Relaxed structures from a DFT study of an interstitial N2 molecule in amorphous In-Zn oxide (In:Zn = 1:1)

They can include metastable forms and reference structures, such as a clean host or a free molecule. Learned potentials proposed many of the starting structures, and made any amorphous part.

A periodic cell (In36N2O90Zn36), relaxed in r2SCAN:
164
Lattice="12.7925 0 0 0 12.7925 0 0 0 12.7925" pbc="T T T"
Zn 9.117 9.725 0.1
O 2.949 4.001 0.322
O 8.486 5.965 0.417
In 12.572 0.974 0.608
O 1.827 1.428 0.609
Zn 4.833 3.41 0.616
In 0.02 7.958 0.643
O 11.33 6.351 0.654
In 6.612 6.875 0.678
O 11.916 3.114 0.826
O 7.37 8.91 0.819
In 5.826 12.716 0.824
O 8.656 2.718 0.861
O 3.867 12.19 0.923
O 1.359 6.46 1.137
O 10.589 0.721 1.227
O 7.768 0.107 1.313
Zn 12.611 4.938 1.292
O 1.597 10.536 1.303
In 3.483 9.88 1.88
O 9.382 10.258 1.918
Zn 9.67 6.158 1.985
O 12.058 9.096 2.124
Zn 7.417 1.948 2.209
In 10.349 2.729 2.222
Zn 2.345 3.498 2.178
In 2.506 0.201 2.275
O 5.864 3.161 2.352
In 9.521 12.233 2.513
O 0.45 12.763 2.453
O 6.029 6.81 2.656
O 0.804 4.455 2.869
Zn 2.233 6.372 2.949
In 7.573 9.483 2.865
O 8.992 7.666 2.987
O 3.185 8.092 3.012
Zn 10.425 8.991 2.999
O 5.429 9.952 2.951
In 0.287 10.66 2.951
O 10.05 4.626 3.064
O 5.812 0.292 3.203
O 2.925 1.977 3.257
O 3.52 4.842 3.334
O 8.854 1.37 3.429
In 5.626 5.021 3.514
N 12.684 6.989 3.548
O 3.011 11.454 3.706
O 11.26 11.733 3.797
In 4.867 1.997 3.975
O 11.569 2.193 3.982
N 11.731 6.751 4.035
Zn 12.454 0.51 4.145
O 8.344 11.296 4.094
In 4.935 8.176 4.189
Zn 4.925 11.481 4.156
Zn 0.083 3.619 4.423
Zn 7.251 12.779 4.562
O 7.091 8.622 4.825
O 0.824 9.743 4.823
Zn 9.859 1.803 4.989
Zn 10.043 4.941 4.958
Zn 8.871 7.684 4.957
O 10.314 9.16 4.968
O 5.66 3.609 5.09
O 1.721 6.303 5.224
O 4.948 6.337 5.267
In 3.194 4.817 5.437
In 10.057 11.215 5.44
O 0.95 0.106 5.628
O 4.168 0.877 5.606
Zn 2.365 1.516 5.747
O 1.65 3.34 5.67
O 3.743 9.375 5.705
In 2.285 11.155 5.717
O 9.14 3.379 5.846
O 5.971 11.424 5.804
O 11.809 4.405 5.92
Zn 12.024 9.19 5.895
O 9.529 6.388 6.091
In 1.942 8.166 6.079
O 7.304 1.077 6.151
O 10.359 0.483 6.329
Zn 0.286 5.741 6.513
In 7.099 9.826 6.519
In 7.12 3.179 6.59
O 12.492 7.586 6.915
O 11.643 10.882 6.937
Zn 12.268 0.163 7.039
O 8.656 11.06 7.048
In 5.428 0.197 7.162
In 5.478 6.267 7.282
In 10.636 3.277 7.38
O 3.856 4.715 7.414
O 1.751 9.885 7.448
Zn 0.985 3.153 7.584
O 7.151 5.003 7.582
In 8.624 0.342 7.666
O 3.209 7.452 7.666
O 6.023 8.466 7.693
O 3.746 11.697 7.679
O 2.423 1.801 7.796
In 10.593 6.986 7.785
In 3.931 9.478 7.917
O 5.776 2.251 8.039
O 12.203 2.067 8.077
O 9.534 8.694 8.205
O 0.992 5.028 8.293
Zn 10.198 10.531 8.332
Zn 0.253 10.491 8.425
O 8.931 2.443 8.47
O 10.466 4.977 8.548
In 3.921 2.957 8.603
O 0.574 12.425 8.673
O 6.826 12.669 8.856
In 2.614 0.052 9.046
In 2.875 5.949 9.063
In 8.414 4.773 9.261
O 5.144 6.28 9.377
O 9.704 12.33 9.364
Zn 12.436 5.329 9.688
O 11.647 10.262 9.715
In 6.307 7.984 9.817
O 4.433 9.345 9.927
In 12.648 1.019 10.045
O 4.247 1.148 9.982
O 11.415 6.927 9.981
Zn 9.086 8.577 10.039
Zn 9.533 1.561 10.076
In 6.265 1.668 10.148
O 3.512 4.179 10.248
O 8.214 6.717 10.15
O 6.897 3.725 10.465
O 7.493 9.61 10.469
In 7.783 11.69 10.534
O 1.71 1.725 10.576
Zn 11.964 8.625 10.64
Zn 5.316 4.99 10.818
O 2.512 6.783 10.958
O 2.602 11.81 10.986
O 7.979 1.051 11.148
O 11.083 1.759 11.121
Zn 10.972 11.516 11.058
O 9.658 4.398 11.197
Zn 4.239 10.862 11.174
Zn 1.933 3.478 11.345
O 0.245 4.442 11.281
Zn 3.703 8.138 11.445
In 9.983 6.453 11.687
O 10.123 8.562 11.727
Zn 11.355 3.57 11.784
O 5.654 7.615 11.794
O 0.573 9.073 11.829
O 6.009 11.527 11.821
O 12.598 12.324 11.805
In 3.236 0.863 11.96
O 9.327 11.492 12.01
Zn 1.192 10.893 12.179
Zn 6.121 9.584 12.347
In 7.872 4.071 12.371
O 5.167 1.688 12.525
Zn 2.383 5.744 12.503
Zn 9.061 0.73 12.745
O 5.902 4.908 12.709
O 4.083 9.538 12.712

A periodic cell (In36N2O90Zn36), relaxed in HSE06:
164
Lattice="12.7925 0 0 0 12.7925 0 0 0 12.7925" pbc="T T T"
Zn 9.092 9.724 0.09
O 2.946 4.012 0.326
O 8.48 5.961 0.416
In 12.563 0.951 0.621
O 1.819 1.356 0.589
Zn 4.831 3.414 0.639
O 11.327 6.351 0.658
In 6.606 6.854 0.663
In 12.789 7.966 0.658
O 11.903 3.083 0.826
O 7.351 8.889 0.812
In 5.806 12.685 0.847
O 8.646 2.707 0.854
O 3.878 12.084 1.026
O 1.343 6.489 1.145
O 10.577 0.702 1.217
O 7.74 0.102 1.329
Zn 12.579 4.926 1.321
O 1.581 10.496 1.307
In 3.496 9.913 1.843
O 9.348 10.268 1.909
Zn 9.654 6.146 1.993
O 12.043 9.103 2.126
Zn 7.408 1.955 2.212
In 10.34 2.713 2.217
Zn 2.344 3.529 2.19
In 2.511 0.211 2.285
O 5.867 3.187 2.373
In 9.511 12.233 2.515
O 0.462 12.744 2.455
O 6.016 6.791 2.633
In 7.565 9.477 2.847
O 0.785 4.438 2.874
Zn 2.297 6.423 2.884
O 5.437 9.959 2.943
In 0.287 10.648 2.945
O 8.987 7.678 2.969
O 3.214 8.136 2.99
Zn 10.408 9.017 2.994
O 10.05 4.606 3.061
O 5.813 0.317 3.226
O 2.958 1.992 3.217
O 8.867 1.375 3.417
O 3.512 4.879 3.353
In 5.619 5.03 3.524
N 12.709 7.007 3.581
O 2.996 11.491 3.743
O 11.256 11.721 3.781
In 4.869 2.015 3.982
O 11.572 2.186 3.975
N 11.751 6.737 4.022
Zn 12.447 0.497 4.135
O 8.356 11.299 4.096
Zn 4.917 11.49 4.136
In 4.94 8.192 4.172
Zn 0.073 3.619 4.444
Zn 7.255 12.775 4.559
O 7.087 8.635 4.809
O 0.817 9.732 4.815
Zn 8.874 7.698 4.933
Zn 9.87 1.794 4.988
Zn 10.047 4.92 4.967
O 10.319 9.168 4.963
O 5.696 3.618 5.075
O 1.71 6.324 5.278
O 4.945 6.364 5.256
In 3.165 4.849 5.437
In 10.065 11.209 5.432
O 0.948 0.111 5.634
O 4.178 0.935 5.628
O 1.659 3.349 5.682
O 3.74 9.383 5.699
In 2.243 11.143 5.694
Zn 2.363 1.517 5.79
O 5.96 11.427 5.793
O 9.157 3.36 5.861
Zn 12.021 9.174 5.902
O 11.816 4.401 5.968
O 9.532 6.399 6.054
In 1.964 8.179 6.089
O 7.316 1.067 6.152
O 10.362 0.452 6.311
In 7.085 9.838 6.49
In 7.139 3.171 6.564
Zn 0.28 5.757 6.556
O 11.648 10.877 6.934
Zn 12.269 0.176 7.045
O 12.459 7.585 6.953
O 8.658 11.032 7.031
In 5.437 0.196 7.138
In 5.495 6.279 7.252
In 10.614 3.292 7.425
O 3.87 4.728 7.389
O 1.762 9.905 7.428
In 8.638 0.313 7.65
Zn 0.971 3.17 7.591
O 7.127 4.993 7.552
O 3.22 7.48 7.67
O 6.03 8.482 7.679
O 3.782 11.714 7.723
O 2.43 1.829 7.826
In 10.569 6.956 7.774
In 3.939 9.501 7.899
O 5.781 2.257 8.002
O 12.194 2.077 8.076
O 9.564 8.666 8.242
O 1.025 5.043 8.336
Zn 10.207 10.506 8.32
Zn 0.26 10.52 8.416
O 8.933 2.365 8.453
O 10.303 5.001 8.508
In 3.945 2.975 8.58
O 0.613 12.445 8.673
O 6.832 12.658 8.832
In 2.936 5.957 9.039
In 2.653 0.082 9.059
In 8.351 4.827 9.252
O 5.169 6.276 9.346
O 9.683 12.297 9.363
O 11.66 10.27 9.712
Zn 12.691 5.491 9.849
In 6.273 7.999 9.809
O 4.42 9.329 9.907
In 12.681 1.012 10.046
O 4.294 1.192 10.001
In 6.325 1.675 10.035
O 11.439 6.888 10.019
Zn 9.547 1.524 10.074
Zn 9.043 8.556 10.05
O 3.547 4.183 10.222
O 8.167 6.723 10.175
O 6.924 3.719 10.448
O 7.461 9.612 10.46
In 7.755 11.686 10.535
O 1.735 1.711 10.575
Zn 11.924 8.633 10.638
Zn 5.333 4.992 10.816
O 2.479 6.762 10.914
Zn 10.949 11.523 11.039
O 2.621 11.824 10.993
O 7.963 1.042 11.131
O 11.124 1.8 11.059
O 9.686 4.412 11.221
Zn 4.236 10.836 11.162
Zn 2.012 3.435 11.357
O 0.355 4.491 11.41
Zn 3.684 8.106 11.425
In 9.985 6.446 11.697
O 10.1 8.544 11.725
Zn 11.397 3.585 11.778
O 5.634 7.575 11.783
O 0.534 9.061 11.841
O 5.996 11.513 11.835
O 12.578 12.329 11.8
In 3.248 0.843 11.964
O 9.3 11.486 11.995
Zn 1.166 10.885 12.188
Zn 6.099 9.557 12.345
In 7.901 4.069 12.361
Zn 2.233 5.715 12.458
O 5.08 1.639 12.656
O 5.932 4.875 12.695
O 4.069 9.507 12.687
Zn 9.016 0.715 12.757
